Relaxed structures: C2/m Sr2Ru3O10(10-1) on P4/mmm FePt(100)

1 cell of Sr2Ru3O10(10-1) on 6 of FePt(100), with [010] along [010]; the film is strained by −1.3% and −2.2% in the plane and +0.4% along its normal. The learned potential PET-MAD placed the film on the substrate, for up to three pairs of terminations. DFT then relaxed up to 6 Å on each side of the interface, with the rest of the substrate held and the rest of the film rigid, and the same atoms of each slab alone.

The interface (30 Fe, 40 O, 30 Pt, 12 Ru and 8 Sr atoms), relaxed in r2SCAN+rVV10:
120
Lattice="5.4544 0 0 0 11.1274 0 0 0 38.4" pbc="T T F"
Pt 1.364 1.855 6.674
Pt 4.091 1.855 6.674
Pt 1.364 5.564 6.674
Pt 4.091 5.564 6.674
Pt 1.364 9.273 6.674
Pt 4.091 9.273 6.674
Fe 0 0 8.037
Fe 2.727 0 8.037
Fe 0 3.709 8.037
Fe 2.727 3.709 8.037
Fe 0 7.418 8.037
Fe 2.727 7.418 8.037
Pt 1.364 1.855 9.401
Pt 4.091 1.855 9.401
Pt 1.364 5.564 9.401
Pt 4.091 5.564 9.401
Pt 1.364 9.273 9.401
Pt 4.091 9.273 9.401
Fe 0 0 10.764
Fe 2.727 0 10.764
Fe 0 3.709 10.764
Fe 2.727 3.709 10.764
Fe 0 7.418 10.764
Fe 2.727 7.418 10.764
Pt 1.364 1.855 12.128
Pt 4.091 1.855 12.128
Pt 1.364 5.564 12.128
Pt 4.091 5.564 12.128
Pt 1.364 9.273 12.128
Pt 4.091 9.273 12.128
Fe 0 0 13.492
Fe 2.727 0 13.492
Fe 0 3.709 13.492
Fe 2.727 3.709 13.492
Fe 0 7.418 13.492
Fe 2.727 7.418 13.492
Pt 1.364 1.85 14.786
Pt 4.089 1.851 14.79
Pt 1.362 5.614 14.878
Pt 4.09 5.614 14.884
Pt 1.365 9.226 14.868
Pt 4.089 9.222 14.872
Fe 2.726 3.769 16.109
Fe 5.452 3.751 16.124
Fe 5.451 11.123 16.129
Fe 2.727 11.108 16.168
Fe 2.723 7.364 16.334
Fe 5.453 7.379 16.283
Pt 1.379 1.935 17.451
Pt 4.068 1.934 17.46
Pt 1.359 9.292 17.563
Pt 4.098 9.282 17.58
Pt 1.343 5.476 17.722
Pt 4.094 5.479 17.74
Fe 0.012 0.22 18.656
Fe 2.74 0.076 18.79
Fe 5.45 3.485 18.933
Fe 2.707 3.598 18.878
Fe 0.018 7.248 19.129
Fe 2.71 7.394 19.065
O 1.299 8.653 19.699
O 4.192 8.64 19.803
O 1.32 0.244 20.035
O 4.186 0.223 20.068
O 2.688 6.153 20.591
O 2.7 3.467 20.748
Ru 4.202 4.815 20.726
Ru 1.202 4.827 20.775
Ru 5.444 9.995 20.843
O 5.428 3.253 20.877
O 5.426 6.379 20.875
Sr 2.731 1.082 21.962
O 1.272 10.134 22.19
O 4.118 10.095 22.207
Sr 3.492 7.566 22.281
O 1.312 4.894 22.809
O 4.114 5.081 22.751
O 2.878 2.797 23.636
O 5.396 8.481 23.823
O 2.675 8.833 23.976
Ru 2.754 4.628 24.056
Ru 1.196 9.97 24.15
Sr 0.007 2.79 24.206
Ru 4.204 10.002 24.157
O 5.437 0.345 24.332
O 2.685 0.101 24.352
O 2.824 6.457 24.618
Sr 0.086 6.272 24.709
O 1.393 4.407 25.529
O 4.12 4.404 25.529
O 1.397 9.47 26.009
O 4.12 9.478 26.009
O 2.793 2.241 26.591
O 0.061 2.471 26.735
O 5.446 7.386 26.841
Ru 1.558 3.564 27.244
Sr 2.714 7.219 27.173
Ru 4.034 3.538 27.293
Ru 0.02 9.163 27.301
Sr 2.754 11.082 27.374
O 0.06 10.938 27.841
O 0.07 4.603 27.861
O 2.787 4.883 27.948
O 3.959 8.964 28.578
O 1.312 8.815 28.699
O 1.446 2.694 29.017
O 4.042 2.685 29.059
O 5.26 6.801 29.43
O 2.666 6.847 29.92
Sr 0.014 0.567 30.154
Ru 4.174 8.078 30.244
O 2.933 0.673 30.342
Ru 2.647 2.438 30.408
Sr 0.027 4.542 30.375
Ru 1.187 7.937 30.425
O 5.347 9.366 30.98
O 2.643 8.876 31.119
O 1.082 2.43 31.389
O 3.441 3.605 31.432
O 0.551 6.94 31.762

The strained slab of C2/m Sr2Ru3O10(10-1) alone (40 O, 12 Ru and 8 Sr atoms), relaxed in r2SCAN+rVV10:
60
Lattice="5.4544 0 0 0 11.1274 0 0 0 26.88" pbc="T T F"
O 3.959 7.719 7.199
O 5.303 5.274 8.235
O 0.599 10.595 8.246
O 2.673 5.115 8.399
Ru 3.864 6.558 8.424
O 3.851 0.929 8.491
O 2.198 7.354 9.222
Sr 2.711 9.767 9.213
Ru 5.391 0.537 9.443
Ru 1.088 5.909 9.413
Sr 3.045 2.976 9.53
O 0.317 2.27 9.719
O 4.901 6.977 9.89
O 1.282 11.095 10.723
O 4.18 11.066 10.689
O 1.386 5.03 10.964
O 4.199 4.598 11.166
O 0.125 8.815 11.798
O 2.843 9.124 11.791
O 2.508 2.86 11.934
Sr 0.07 2.668 12.372
Ru 2.825 4.632 12.398
Ru 1.345 10.201 12.416
Ru 4.335 10.134 12.459
Sr 5.433 6.475 12.617
O 2.659 6.376 12.879
O 2.813 0.123 12.998
O 0.052 0.349 13.112
O 1.37 4.304 13.727
O 4.097 4.302 13.727
O 1.373 9.368 14.206
O 4.097 9.376 14.206
O 2.77 2.138 14.789
O 0.037 2.369 14.932
O 5.423 7.284 15.039
Ru 1.535 3.462 15.442
Sr 2.691 7.117 15.371
Ru 4.011 3.436 15.49
Ru 5.451 9.06 15.498
Sr 2.73 10.979 15.571
O 0.037 10.836 16.039
O 0.047 4.501 16.059
O 2.763 4.78 16.146
O 3.936 8.861 16.776
O 1.289 8.713 16.897
O 1.423 2.592 17.214
O 4.019 2.583 17.257
O 5.237 6.699 17.627
O 2.643 6.744 18.118
Sr 5.445 0.465 18.351
Ru 4.15 7.975 18.442
O 2.91 0.571 18.54
Ru 2.624 2.336 18.606
Sr 0.003 4.44 18.572
Ru 1.163 7.834 18.622
O 5.323 9.264 19.178
O 2.62 8.774 19.316
O 1.059 2.328 19.586
O 3.418 3.503 19.63
O 0.527 6.838 19.96

The strained slab of C2/m Sr2Ru3O10(10-1) alone (40 O, 12 Ru and 8 Sr atoms), relaxed in r2SCAN+rVV10:
60
Lattice="5.4544 0 0 0 11.1274 0 0 0 25.6" pbc="T T F"
O 4.189 0.049 6.935
O 1.494 0.01 6.977
O 0.131 3.748 7.633
O 2.857 3.981 7.724
O 0.102 9.143 8.027
Ru 0.092 10.908 8.029
Ru 1.336 5.109 8.204
Ru 4.378 5.109 8.203
O 2.857 6.339 8.218
Sr 2.829 8.89 8.171
Sr 2.833 1.573 8.462
O 0.131 6.562 8.595
O 0.119 1.403 8.851
O 1.648 10.611 9.511
O 4.072 10.611 9.504
O 1.393 4.649 10.002
O 4.317 4.649 10.002
O 2.858 8.483 10.619
O 2.851 2.606 10.703
O 0.133 8.725 10.766
Ru 1.633 9.855 11.246
Ru 4.085 9.855 11.248
Sr 0.125 2.311 11.26
Ru 2.856 4.339 11.283
Sr 0.127 6.337 11.417
O 2.854 6.125 11.717
O 0.133 11.005 11.702
O 2.858 0.069 11.896
O 1.491 4.058 12.573
O 4.218 4.056 12.573
O 1.494 9.122 13.053
O 4.218 9.129 13.053
O 2.856 1.954 13.677
O 0.129 2.203 13.785
O 0.124 7.013 13.852
Sr 2.852 6.941 14.087
Ru 1.616 3.267 14.369
Ru 4.094 3.265 14.371
Ru 0.127 8.784 14.353
Sr 2.851 10.778 14.446
O 0.126 4.386 14.891
O 0.134 10.54 14.902
O 2.859 4.63 14.975
O 1.532 8.446 15.662
O 4.17 8.456 15.658
O 1.501 2.436 16.07
O 4.206 2.427 16.062
O 2.855 0.489 16.903
Sr 0.121 0.475 17.108
O 0.118 6.534 17.314
Sr 0.117 4.061 17.415
O 2.848 6.746 17.424
Ru 1.385 7.973 17.475
Ru 4.302 7.977 17.471
Ru 2.842 2.178 17.616
O 2.869 3.95 17.612
O 0.117 9.32 18.012
O 2.844 9.027 18.097
O 4.266 1.985 18.646
O 1.427 1.999 18.655
